Relaxed surfaces of InAl2As3 (Cc)

Miller indices refer to the conventional cell with roughly a = 7.2 Å, b = 12.5 Å, c = 7.2 Å, beta = 109.4°. A slab's termination, or an adsorbate's site, needn't be the most stable one. Unless it was free, the lattice is the bulk crystal's, which may come from another functional.

A (010) slab (8 Al, 12 As and 4 In atoms), relaxed in r2SCAN+rVV10:
24
Lattice="7.0895 0 0 -2.3507 6.6928 0 0 0 24.6221" pbc="T T F"
As 5.939 0.682 6.966
As 1.357 4.204 7.02
In -0.926 3.165 7.679
Al 1.469 6.508 7.706
Al 6.993 0.06 9.097
As 2.216 0.944 9.121
Al 2.278 3.427 9.159
As 4.579 4.305 9.405
As 5.915 0.968 11.131
As 1.105 4.113 11.243
In 3.461 0.058 11.297
Al 5.828 3.409 11.345
In 7.005 0.058 13.325
Al 2.284 3.409 13.277
As 4.649 4.113 13.379
As 2.37 0.968 13.491
As 1.034 4.305 15.217
Al 3.448 0.06 15.525
As 5.761 0.944 15.501
Al 5.823 3.427 15.463
In 2.619 3.165 16.943
Al -2.076 6.508 16.916
As 4.902 4.204 17.602
As 2.394 0.682 17.656

A (101) slab (20 Al, 30 As and 10 In atoms), relaxed in r2SCAN+rVV10 with the first 12 atoms held:
60
Lattice="11.572 0 0 0 12.304 0 0 0 22.753" pbc="T T F"
As 7.284 7.163 11.27
As 1.498 11.293 11.27
Al 2.883 1.019 11.376
In 8.672 1.061 11.373
As 1.361 2.947 11.382
As 7.147 3.205 11.382
In 2.886 5.091 11.373
Al 8.669 5.133 11.376
Al 8.672 9.186 11.379
Al 2.886 9.27 11.379
As 1.46 7.291 11.483
As 7.246 11.165 11.483
As 1.396 7.159 6.962
As 7.182 11.297 6.962
As 6.993 2.916 7.108
As 1.207 3.236 7.108
As 7.019 7.337 7.082
As 1.233 11.119 7.082
In 2.453 1.034 7.691
Al 8.302 0.983 7.747
In 8.239 5.118 7.691
Al 2.516 5.169 7.747
Al 2.482 9.156 7.756
Al 8.268 9.3 7.756
As 10.23 1.016 9.221
As 4.444 5.136 9.221
In 0.045 7.201 9.247
Al 5.826 7.191 9.236
Al 0.04 11.265 9.236
In 5.831 11.255 9.247
Al 0.04 3.063 9.268
Al 5.826 3.089 9.268
As 4.375 1.124 9.43
As 10.161 5.028 9.43
As 4.293 9.118 9.362
As 10.079 9.338 9.362
As 4.424 1.011 13.31
As 10.21 5.141 13.31
As 10.079 9.102 13.4
As 4.293 9.354 13.4
As 10.176 1.124 13.547
Al 5.821 3.03 13.49
Al 0.035 3.122 13.49
As 4.39 5.028 13.547
Al 0.034 7.167 13.501
In 5.84 7.224 13.517
In 0.054 11.232 13.517
Al 5.82 11.289 13.501
Al 8.235 1.003 14.972
Al 2.449 5.149 14.972
Al 2.48 9.218 15.001
Al 8.266 9.238 15.001
In 2.521 1.022 15.095
In 8.307 5.13 15.095
As 1.311 7.183 15.603
As 7.097 11.273 15.603
As 6.989 2.948 15.654
As 1.203 3.204 15.654
As 7.106 7.31 15.862
As 1.32 11.146 15.862

A (33-1) slab (20 Al, 30 As and 10 In atoms), relaxed in r2SCAN+rVV10 with the first 12 atoms held:
60
Lattice="7.1012 0 0 -0.0228 20.0668 0 0 0 22.7577" pbc="T T F"
As 5.552 4.239 11.267
As 0.815 7.444 11.294
Al 0.907 0.02 11.391
Al 3.259 3.364 11.385
Al 5.591 6.704 11.367
In 0.857 10.053 11.374
As 3.376 10.788 11.408
In 3.282 13.398 11.409
As 5.763 14.272 11.395
Al 5.653 16.738 11.41
As 3.2 0.907 11.476
As 0.839 17.629 11.491
As 3.278 0.619 6.928
As 5.906 3.987 7.046
As 0.856 17.552 6.974
As 1.182 7.56 7.119
As 5.699 14.148 7.146
As 3.383 10.816 7.175
In 3.548 3.089 7.685
In 6.001 6.489 7.732
Al 5.933 16.479 7.75
Al 1.135 19.838 7.722
Al 1.264 9.869 7.828
Al 3.602 13.135 7.804
As 6.706 10.946 9.225
As 1.964 14.146 9.244
In 1.979 16.761 9.246
In 4.416 0.042 9.264
Al 6.811 3.406 9.27
Al 2.062 6.747 9.272
Al 4.405 10.059 9.275
Al 6.729 13.409 9.254
As 6.907 0.929 9.371
As 2.016 4.272 9.442
As 4.365 7.602 9.431
As 4.494 17.496 9.382
As 6.735 0.792 13.342
As 4.326 17.634 13.314
As 4.553 7.606 13.416
Al 4.407 0.047 13.483
In 6.765 3.409 13.493
As 2.189 4.137 13.459
In 2.066 6.751 13.538
Al 4.43 10.063 13.518
As 6.722 10.963 13.516
Al 6.749 13.421 13.521
As 1.963 14.297 13.529
Al 2.021 16.775 13.53
Al 3.522 13.101 14.939
Al 3.718 3.152 15.044
Al 1.169 9.833 14.987
Al 5.972 6.54 15.057
In 5.897 16.492 15.053
In 1.27 19.868 15.087
As 3.308 10.78 15.579
As 3.608 0.821 15.688
As 5.651 13.98 15.651
As 5.739 4.244 15.799
As 0.935 7.565 15.794
As 1.137 17.371 15.761

A (021) slab (12 Al, 18 As and 6 In atoms), relaxed in r2SCAN+rVV10 with the first 14 atoms held:
36
Lattice="7.0936 0 0 -1.1975 9.0878 0 0 0 27.6406" pbc="T T F"
In 5.92 5.151 11.414
As 2.449 2.056 11.698
Al 4.749 1.294 12.167
As 0.054 7.182 12.536
Al 2.378 6.559 12.946
As 5.973 3.178 13.123
Al 1.203 2.718 13.709
As 3.623 8.508 13.773
Al 5.924 7.977 14.494
As 2.273 4.745 14.603
In 4.746 4.126 15.24
As 1.098 0.914 15.379
In 3.571 0.228 15.943
As 5.996 6.221 16.226
As 4.524 6.117 7.355
As 3.775 3.756 7.787
Al -0.339 6.335 8.273
As 1.103 8.269 8.301
Al 5.594 2.676 8.913
Al 3.318 7.491 9.076
As 0.268 4.249 9.333
As 5.727 0.494 10.003
Al 2.6 3.848 9.983
In 0.027 9.031 10.577
As 3.457 5.895 10.943
Al 1.207 5.442 16.657
As 4.85 2.223 17.091
Al 0.076 1.493 17.531
As 2.486 7.339 17.62
As 1.259 3.519 18.291
Al 4.786 6.923 18.345
Al 3.655 3.561 18.662
As 5.643 9.038 19.389
In 0.718 7.676 19.494
In -0.057 5.034 19.985
As 4.456 5.199 20.172
